Relaxed point defects in Zr2Ti5N8 (P-1)

Each is one defect in a periodic cell, named by the atoms that it adds and removes. Nearby atoms may have rearranged, and its site needn't be the most stable one. Unless it was free, the lattice is the bulk crystal's, which may come from another functional.

One interstitial He atom (HeN8Ti5Zr2), relaxed in r2SCAN with the lattice free:
16
Lattice="-0.0055 5.2721 0.0039 1.5384 -0.8762 5.0396 6.131 -0.0063 0.0059" pbc="T T T"
N 3.058 1.793 1.267
N 1.617 4.463 1.333
N 4.506 4.48 1.334
N 6.13 1.909 1.361
Ti 1.507 0.892 2.424
Ti 4.61 0.933 2.377
Ti 3.057 3.639 2.603
Ti 6.16 3.68 2.555
N 3.162 0.093 3.645
N 6.05 0.11 3.646
N 1.538 2.663 3.619
N 4.609 2.78 3.713
He 1.54 -0.785 5.005
Ti 4.606 -0.788 5.008
Zr 3.042 1.84 5.024
Zr 6.164 1.857 4.995
